Relaxed structures from a DFT study of Sb on Ge's site at the perfect screw dislocation in Ge (Fd-3m)

They can include metastable forms and reference structures, such as a clean host or a free molecule. Learned potentials proposed many of the starting structures, and made any amorphous part.

The defect in the dipole's cell (Ge575Sb, charge +1), relaxed in r2SCAN:
576
Lattice="21.2816 -19.7002 2.0054 20.7081 19.7002 -2.014 0 0 16.0607" pbc="T T T"
Ge 30.172 10.253 -1.001
Ge 27.837 9.484 -0.772
Ge 13.868 6.9 -0.661
Ge 13.876 9.358 -0.727
Ge 25.522 6.197 -0.56
Ge 16.192 10.203 -0.584
Ge 23.177 10.286 -0.565
Ge 16.194 12.663 -0.551
Ge 25.489 13.59 -0.605
Ge 18.555 6.138 -0.489
Ge 20.869 6.983 -0.478
Ge 20.859 9.442 -0.522
Ge 23.169 12.747 -0.513
Ge 18.508 13.506 -0.471
Ge 18.587 3.681 -0.343
Ge 18.484 15.965 -0.335
Ge 20.789 16.822 -0.311
Ge 20.721 19.277 -0.053
Ge 14.189 -0.474 0.048
Ge 16.447 0.38 -0.035
Ge 40.816 0.405 0.007
Ge 5.84 0.471 0.086
Ge 30.066 0.553 0.282
Ge 25.715 -3.673 0.394
Ge 14.114 -2.938 0.372
Ge 5.716 2.919 0.374
Ge 36.076 3.626 0.403
Ge 28.021 -2.809 0.494
Ge 33.759 2.763 0.528
Ge 8.049 3.668 0.629
Ge 11.826 -6.295 0.748
Ge 11.836 -3.876 0.668
Ge 8.046 6.147 0.73
Ge 30.455 -6.986 0.853
Ge 31.35 6.973 0.882
Ge 10.361 9.415 1.006
Ge 31.358 9.434 0.954
Ge 9.473 -6.986 1.085
Ge 10.361 6.948 1.088
Ge 32.78 -6.222 1.214
Ge 32.849 -3.753 1.191
Ge 28.995 6.286 1.217
Ge 12.698 10.185 1.235
Ge 28.983 3.867 1.294
Ge 26.677 10.29 1.288
Ge 26.676 12.758 1.349
Ge 7.066 -2.775 1.44
Ge 12.754 2.798 1.403
Ge 15.053 6.106 1.396
Ge 17.366 9.4 1.441
Ge 24.351 9.472 1.424
Ge 15.023 13.478 1.447
Ge 15.072 3.644 1.549
Ge 22.042 6.168 1.538
Ge 17.372 6.941 1.492
Ge 24.357 7.013 1.459
Ge 19.682 10.243 1.485
Ge 19.673 12.701 1.531
Ge 21.986 13.546 1.52
Ge 4.752 -3.642 1.565
Ge 35.141 -2.931 1.579
Ge 26.705 2.926 1.589
Ge 10.754 -0.568 1.673
Ge 19.76 2.858 1.7
Ge 22.066 3.709 1.677
Ge 21.954 16.003 1.665
Ge 34.98 -0.483 1.875
Ge 26.623 0.461 1.91
Ge 17.539 -0.453 2.034
Ge 24.367 -0.397 1.991
Ge 2.295 0.439 1.99
Ge 12.971 0.37 1.962
Ge 19.839 0.404 1.98
Ge 37.305 0.376 1.991
Ge 6.975 -0.341 2.116
Ge 20.042 -16.84 2.277
Ge 22.347 -15.986 2.298
Ge 22.225 -3.701 2.299
Ge 17.592 -2.91 2.276
Ge 24.529 -2.843 2.34
Ge 22.319 -13.528 2.434
Ge 19.95 -7.003 2.437
Ge 22.264 -6.159 2.446
Ge 15.285 -3.755 2.382
Ge 37.258 2.826 2.359
Ge 4.546 3.739 2.388
Ge 17.657 -12.766 2.478
Ge 24.634 -12.691 2.509
Ge 17.646 -10.304 2.529
Ge 24.626 -10.231 2.542
Ge 19.964 -9.462 2.483
Ge 15.299 -6.212 2.522
Ge 15.336 -13.605 2.571
Ge 26.933 -6.938 2.613
Ge 29.146 -3.706 2.639
Ge 10.625 -2.893 2.614
Ge 12.985 -9.496 2.737
Ge 26.944 -9.395 2.681
Ge 12.987 -7.046 2.742
Ge 32.546 3.644 2.667
Ge 29.279 -6.171 2.803
Ge 9.201 3.006 2.763
Ge 32.545 6.114 2.808
Ge 30.069 0.618 2.933
Ge 9.104 0.596 3.048
Ge 30.175 10.266 3.02
Ge 33.993 -7.06 3.234
Ge 8.3 -6.13 3.164
Ge 30.189 3.026 3.221
Ge 11.551 6.112 3.168
Ge 8.316 -3.656 3.284
Ge 11.553 3.641 3.314
Ge 27.844 7.021 3.291
Ge 13.868 9.395 3.298
Ge 27.845 9.481 3.275
Sb 31.611 -2.865 3.355
Ge 13.874 6.929 3.362
Ge 16.193 10.211 3.433
Ge 23.173 10.277 3.448
Ge 25.485 13.577 3.397
Ge 18.548 6.13 3.524
Ge 25.522 6.203 3.464
Ge 20.863 6.976 3.533
Ge 20.856 9.435 3.49
Ge 16.188 12.67 3.469
Ge 23.167 12.737 3.498
Ge 18.502 13.515 3.547
Ge 36.293 -3.765 3.592
Ge 3.548 -2.837 3.633
Ge 16.263 2.817 3.615
Ge 25.538 3.745 3.593
Ge 38.599 -2.91 3.695
Ge 23.235 2.894 3.707
Ge 18.575 3.67 3.667
Ge 18.477 15.975 3.687
Ge 20.782 16.827 3.709
Ge 38.539 -0.453 3.941
Ge 27.953 -0.339 3.865
Ge 3.381 -0.394 3.987
Ge 21.001 -0.421 4.019
Ge 16.308 0.371 3.987
Ge 23.283 0.44 3.989
Ge 33.999 0.398 4.026
Ge 40.841 0.403 3.993
Ge 20.698 19.28 3.991
Ge 13.989 -0.49 4.097
Ge 5.639 0.458 4.067
Ge 23.523 -16.808 4.278
Ge 18.865 -16.028 4.321
Ge 18.759 -3.732 4.3
Ge 21.064 -2.877 4.275
Ge 18.787 -6.19 4.438
Ge 25.718 -3.645 4.42
Ge 14.111 -2.938 4.386
Ge 31.741 -0.389 4.417
Ge 5.714 2.921 4.391
Ge 36.079 3.656 4.434
Ge 18.833 -13.567 4.463
Ge 25.808 -13.504 4.52
Ge 21.15 -12.722 4.452
Ge 21.138 -10.261 4.493
Ge 23.457 -9.421 4.534
Ge 16.473 -7.03 4.517
Ge 23.445 -6.958 4.48
Ge 28.029 -2.771 4.546
Ge 14.166 -12.786 4.628
Ge 16.479 -9.489 4.553
Ge 25.765 -6.113 4.577
Ge 11.779 -3.688 4.644
Ge 33.759 2.825 4.582
Ge 28.13 -12.69 4.693
Ge 14.163 -10.33 4.694
Ge 28.127 -10.233 4.707
Ge 11.781 -6.167 4.749
Ge 7.993 3.858 4.684
Ge 8.002 6.278 4.762
Ge 30.459 -6.99 4.895
Ge 31.357 6.953 4.887
Ge 30.459 -9.454 4.961
Ge 10.366 9.425 5.025
Ge 31.356 9.42 4.963
Ge 9.466 -6.967 5.112
Ge 10.357 6.964 5.097
Ge 32.823 -6.327 5.232
Ge 29.041 6.157 5.249
Ge 12.696 10.201 5.283
Ge 26.659 10.316 5.302
Ge 32.914 -3.915 5.437
Ge 7.076 -2.817 5.42
Ge 12.764 2.759 5.45
Ge 29.04 3.678 5.359
Ge 15.052 6.089 5.409
Ge 24.345 9.472 5.441
Ge 26.658 12.771 5.368
Ge 17.371 6.935 5.507
Ge 24.347 7.012 5.475
Ge 17.366 9.397 5.455
Ge 19.685 10.241 5.498
Ge 19.678 12.701 5.542
Ge 15.023 13.481 5.473
Ge 21.993 13.549 5.531
Ge 4.758 -3.662 5.565
Ge 35.165 -2.923 5.619
Ge 26.709 2.925 5.607
Ge 15.081 3.622 5.568
Ge 22.034 6.172 5.551
Ge 9.073 0.55 5.688
Ge 19.752 2.859 5.711
Ge 22.057 3.714 5.688
Ge 21.965 16.009 5.676
Ge 35.199 -0.46 5.945
Ge 26.826 0.476 5.899
Ge 17.533 -0.457 5.999
Ge 6.858 -0.389 5.98
Ge 24.508 -0.389 6.002
Ge 19.815 0.404 5.967
Ge 37.459 0.384 6.016
Ge 12.854 0.324 6.126
Ge 2.291 0.436 6.058
Ge 20.049 -16.843 6.287
Ge 22.355 -15.994 6.309
Ge 22.236 -3.69 6.32
Ge 17.584 -2.911 6.281
Ge 22.327 -13.534 6.447
Ge 15.28 -3.761 6.4
Ge 24.546 -2.835 6.375
Ge 37.285 2.827 6.368
Ge 4.543 3.739 6.401
Ge 17.662 -12.751 6.497
Ge 24.643 -12.693 6.524
Ge 17.651 -10.292 6.546
Ge 19.968 -9.453 6.502
Ge 19.956 -6.994 6.457
Ge 15.299 -6.218 6.529
Ge 22.272 -6.15 6.465
Ge 15.343 -13.585 6.6
Ge 24.63 -10.234 6.557
Ge 26.943 -6.955 6.625
Ge 9.202 2.873 6.629
Ge 12.978 -9.496 6.721
Ge 26.957 -9.421 6.691
Ge 12.977 -7.036 6.705
Ge 29.263 -3.669 6.671
Ge 32.511 3.645 6.721
Ge 29.267 -6.139 6.823
Ge 10.627 -3.021 6.777
Ge 32.525 6.12 6.835
Ge 31.736 -0.601 7.027
Ge 30.172 10.253 7.029
Ge 10.725 -0.612 7.062
Ge 8.278 -6.126 7.19
Ge 11.53 6.107 7.175
Ge 33.985 -7.043 7.311
Ge 8.277 -3.657 7.332
Ge 31.606 -3.016 7.263
Ge 11.513 3.633 7.296
Ge 27.833 7.033 7.255
Ge 13.877 9.357 7.306
Ge 27.838 9.483 7.259
Ge 30.199 2.884 7.388
Ge 13.869 6.899 7.37
Ge 16.193 10.203 7.447
Ge 25.489 13.59 7.425
Ge 18.555 6.138 7.541
Ge 25.522 6.196 7.47
Ge 20.86 9.442 7.508
Ge 23.177 10.286 7.465
Ge 16.194 12.664 7.484
Ge 23.169 12.747 7.517
Ge 36.305 -3.762 7.625
Ge 3.57 -2.841 7.638
Ge 16.282 2.825 7.642
Ge 25.533 3.739 7.611
Ge 20.869 6.983 7.552
Ge 18.508 13.507 7.56
Ge 38.603 -2.907 7.729
Ge 23.226 2.894 7.713
Ge 18.587 3.68 7.686
Ge 18.49 15.965 7.701
Ge 20.792 16.823 7.721
Ge 33.874 0.339 7.905
Ge 38.542 -0.454 8.013
Ge 3.522 -0.393 8.009
Ge 20.976 -0.421 8.007
Ge 27.849 -0.385 8.03
Ge 16.446 0.379 7.995
Ge 23.277 0.437 7.954
Ge 40.822 0.408 8.038
Ge 20.724 19.278 7.979
Ge 14.189 -0.475 8.078
Ge 5.84 0.471 8.115
Ge 23.517 -16.806 8.304
Ge 18.88 -16.017 8.332
Ge 18.75 -3.726 8.312
Ge 21.055 -2.875 8.287
Ge 30.057 0.567 8.348
Ge 25.745 -3.665 8.435
Ge 14.113 -2.938 8.402
Ge 5.716 2.919 8.404
Ge 36.081 3.632 8.437
Ge 18.843 -13.561 8.475
Ge 25.81 -13.503 8.544
Ge 21.157 -12.719 8.463
Ge 21.143 -10.262 8.506
Ge 23.46 -9.421 8.548
Ge 16.463 -7.029 8.534
Ge 23.447 -6.962 8.496
Ge 18.778 -6.186 8.452
Ge 14.15 -12.771 8.649
Ge 16.473 -9.488 8.57
Ge 25.767 -6.127 8.59
Ge 28.063 -2.813 8.579
Ge 33.765 2.772 8.567
Ge 14.146 -10.303 8.708
Ge 11.835 -3.876 8.698
Ge 8.049 3.669 8.659
Ge 28.124 -12.667 8.76
Ge 28.125 -10.214 8.753
Ge 11.826 -6.295 8.778
Ge 8.047 6.148 8.761
Ge 30.463 -6.975 8.9
Ge 31.35 6.974 8.914
Ge 30.462 -9.443 8.979
Ge 10.362 9.416 9.037
Ge 31.358 9.435 8.985
Ge 9.473 -6.986 9.116
Ge 10.361 6.948 9.118
Ge 28.996 6.285 9.249
Ge 32.777 -6.172 9.26
Ge 28.984 3.866 9.332
Ge 12.698 10.188 9.264
Ge 26.677 10.291 9.319
Ge 32.786 -3.692 9.378
Ge 12.753 2.797 9.433
Ge 15.054 6.103 9.426
Ge 26.676 12.759 9.38
Ge 7.066 -2.775 9.47
Ge 17.373 6.94 9.521
Ge 24.356 7.013 9.488
Ge 17.366 9.399 9.471
Ge 24.351 9.473 9.454
Ge 19.682 10.242 9.515
Ge 15.018 13.481 9.477
Ge 4.752 -3.642 9.594
Ge 35.118 -2.935 9.626
Ge 26.706 2.923 9.62
Ge 15.072 3.642 9.578
Ge 22.042 6.169 9.568
Ge 19.674 12.7 9.561
Ge 21.986 13.545 9.551
Ge 10.754 -0.568 9.703
Ge 19.76 2.858 9.73
Ge 22.065 3.709 9.707
Ge 21.957 16.002 9.696
Ge 35.003 -0.488 9.927
Ge 26.626 0.459 9.942
Ge 24.369 -0.397 10.022
Ge 2.297 0.439 10.021
Ge 12.971 0.369 9.992
Ge 19.839 0.404 10.01
Ge 37.317 0.38 10.024
Ge 17.538 -0.453 10.064
Ge 6.974 -0.341 10.146
Ge 20.045 -16.838 10.308
Ge 22.35 -15.983 10.329
Ge 22.23 -3.7 10.328
Ge 17.59 -2.91 10.306
Ge 15.284 -3.755 10.412
Ge 24.535 -2.843 10.371
Ge 37.262 2.828 10.392
Ge 4.546 3.739 10.418
Ge 22.322 -13.525 10.464
Ge 17.66 -12.763 10.508
Ge 24.637 -12.686 10.54
Ge 19.965 -9.461 10.513
Ge 19.951 -7.001 10.467
Ge 22.265 -6.157 10.476
Ge 15.339 -13.601 10.603
Ge 17.647 -10.302 10.559
Ge 24.633 -10.226 10.573
Ge 26.952 -6.924 10.645
Ge 15.299 -6.212 10.553
Ge 10.625 -2.893 10.644
Ge 26.95 -9.383 10.712
Ge 29.309 -3.655 10.712
Ge 32.546 3.647 10.701
Ge 12.985 -9.495 10.768
Ge 12.987 -7.045 10.772
Ge 29.29 -6.128 10.839
Ge 9.201 3.006 10.793
Ge 32.546 6.115 10.839
Ge 30.09 0.606 10.976
Ge 9.104 0.596 11.078
Ge 30.175 10.267 11.05
Ge 8.3 -6.13 11.195
Ge 11.551 6.111 11.197
Ge 33.987 -7.059 11.263
Ge 8.316 -3.655 11.314
Ge 30.194 3.015 11.254
Ge 11.553 3.64 11.344
Ge 27.843 7.023 11.321
Ge 13.87 9.39 11.322
Ge 27.844 9.483 11.306
Ge 31.616 -2.887 11.389
Ge 13.875 6.926 11.39
Ge 25.485 13.578 11.428
Ge 25.522 6.204 11.493
Ge 20.856 9.435 11.52
Ge 16.193 10.21 11.462
Ge 23.173 10.277 11.478
Ge 16.188 12.669 11.495
Ge 23.168 12.737 11.529
Ge 36.293 -3.761 11.625
Ge 16.263 2.817 11.646
Ge 25.537 3.747 11.621
Ge 18.548 6.13 11.554
Ge 20.863 6.976 11.563
Ge 18.501 13.514 11.576
Ge 38.599 -2.911 11.728
Ge 3.55 -2.837 11.664
Ge 23.234 2.894 11.737
Ge 18.575 3.67 11.698
Ge 18.481 15.974 11.714
Ge 20.784 16.827 11.739
Ge 27.962 -0.339 11.894
Ge 38.545 -0.454 11.973
Ge 3.382 -0.394 12.018
Ge 21 -0.421 12.049
Ge 16.308 0.371 12.017
Ge 23.282 0.44 12.017
Ge 40.844 0.403 12.024
Ge 20.698 19.28 12.023
Ge 13.989 -0.49 12.128
Ge 33.971 0.377 12.052
Ge 5.639 0.458 12.098
Ge 23.524 -16.808 12.308
Ge 18.758 -3.732 12.329
Ge 21.062 -2.876 12.302
Ge 31.754 -0.563 12.328
Ge 18.868 -16.025 12.352
Ge 25.734 -3.644 12.443
Ge 14.111 -2.938 12.417
Ge 5.713 2.921 12.421
Ge 18.835 -13.565 12.494
Ge 25.808 -13.504 12.55
Ge 21.151 -12.721 12.482
Ge 21.139 -10.26 12.524
Ge 16.473 -7.03 12.548
Ge 23.447 -6.957 12.509
Ge 18.786 -6.19 12.468
Ge 36.071 3.648 12.464
Ge 16.479 -9.489 12.583
Ge 23.458 -9.419 12.564
Ge 25.767 -6.111 12.603
Ge 28.048 -2.777 12.551
Ge 33.751 2.805 12.61
Ge 14.167 -12.785 12.659
Ge 28.129 -12.69 12.723
Ge 14.164 -10.33 12.725
Ge 28.128 -10.233 12.735
Ge 11.778 -3.688 12.674
Ge 7.992 3.857 12.715
Ge 11.781 -6.167 12.78
Ge 8.001 6.276 12.791
Ge 30.466 -6.992 12.912
Ge 31.356 6.954 12.917
Ge 30.457 -9.453 12.99
Ge 10.365 9.422 13.05
Ge 31.356 9.421 12.994
Ge 9.466 -6.966 13.142
Ge 10.357 6.962 13.126
Ge 32.821 -6.303 13.252
Ge 32.841 -3.882 13.316
Ge 29.041 6.157 13.278
Ge 12.697 10.195 13.305
Ge 26.659 10.317 13.332
Ge 29.04 3.678 13.384
Ge 15.052 6.089 13.439
Ge 26.658 12.772 13.399
Ge 7.077 -2.817 13.451
Ge 12.764 2.759 13.481
Ge 17.371 6.935 13.538
Ge 24.347 7.013 13.505
Ge 17.366 9.397 13.485
Ge 24.345 9.472 13.472
Ge 19.685 10.24 13.529
Ge 15.022 13.479 13.5
Ge 4.759 -3.662 13.596
Ge 35.116 -2.938 13.63
Ge 26.707 2.928 13.634
Ge 15.081 3.622 13.598
Ge 22.033 6.172 13.582
Ge 19.678 12.701 13.571
Ge 21.993 13.549 13.562
Ge 9.073 0.549 13.719
Ge 19.752 2.859 13.741
Ge 22.057 3.714 13.718
Ge 21.965 16.009 13.706
Ge 26.823 0.48 13.917
Ge 17.533 -0.457 14.029
Ge 35.191 -0.476 13.961
Ge 6.858 -0.389 14.011
Ge 24.506 -0.388 14.03
Ge 19.815 0.404 13.998
Ge 37.449 0.378 14.042
Ge 2.291 0.436 14.089
Ge 12.854 0.325 14.157
Ge 20.05 -16.844 14.318
Ge 22.356 -15.994 14.339
Ge 22.233 -3.691 14.345
Ge 17.583 -2.911 14.311
Ge 15.28 -3.761 14.43
Ge 24.541 -2.835 14.388
Ge 37.281 2.821 14.395
Ge 4.542 3.737 14.431
Ge 22.327 -13.535 14.477
Ge 17.659 -12.755 14.527
Ge 19.967 -9.455 14.532
Ge 19.955 -6.996 14.486
Ge 22.27 -6.15 14.492
Ge 15.34 -13.592 14.63
Ge 24.642 -12.694 14.554
Ge 17.649 -10.295 14.576
Ge 24.629 -10.236 14.586
Ge 26.942 -6.959 14.649
Ge 15.299 -6.218 14.56
Ge 26.955 -9.424 14.718
Ge 12.977 -7.036 14.736
Ge 29.257 -3.673 14.679
Ge 9.202 2.873 14.66
Ge 32.508 3.643 14.745
Ge 12.978 -9.496 14.751
Ge 29.265 -6.142 14.838
Ge 10.627 -3.021 14.808
Ge 32.524 6.117 14.864
Ge 31.721 -0.604 14.969
Ge 10.726 -0.612 15.092
Ge 8.278 -6.126 15.221
Ge 31.607 -3.016 15.21
Ge 11.53 6.107 15.205
Ge 33.988 -7.051 15.313
Ge 11.513 3.633 15.327
Ge 27.833 7.034 15.284
Ge 8.277 -3.657 15.363
Ge 30.198 2.883 15.413
Ge 36.298 -3.764 15.623
Ge 25.532 3.74 15.64
Ge 38.598 -2.909 15.75
Ge 3.57 -2.841 15.669
Ge 16.282 2.826 15.673
Ge 23.225 2.894 15.743
Ge 33.849 0.33 15.906
Ge 38.534 -0.457 16.038
Ge 3.522 -0.393 16.04
Ge 20.976 -0.421 16.037
Ge 23.276 0.437 15.982
Ge 27.842 -0.371 16.052
Ge 23.516 -16.807 16.334
Ge 18.75 -3.727 16.342
Ge 21.055 -2.875 16.315
Ge 18.876 -16.021 16.361
Ge 18.84 -13.564 16.505
Ge 21.154 -12.722 16.493
Ge 21.14 -10.264 16.537
Ge 23.441 -6.966 16.524
Ge 18.778 -6.187 16.482
Ge 25.809 -13.505 16.574
Ge 16.472 -9.489 16.6
Ge 23.456 -9.425 16.577
Ge 16.463 -7.03 16.565
Ge 25.761 -6.134 16.613
Ge 14.149 -12.774 16.678
Ge 14.145 -10.305 16.738
Ge 28.122 -12.671 16.79
Ge 28.122 -10.219 16.78
Ge 30.461 -9.453 17.006
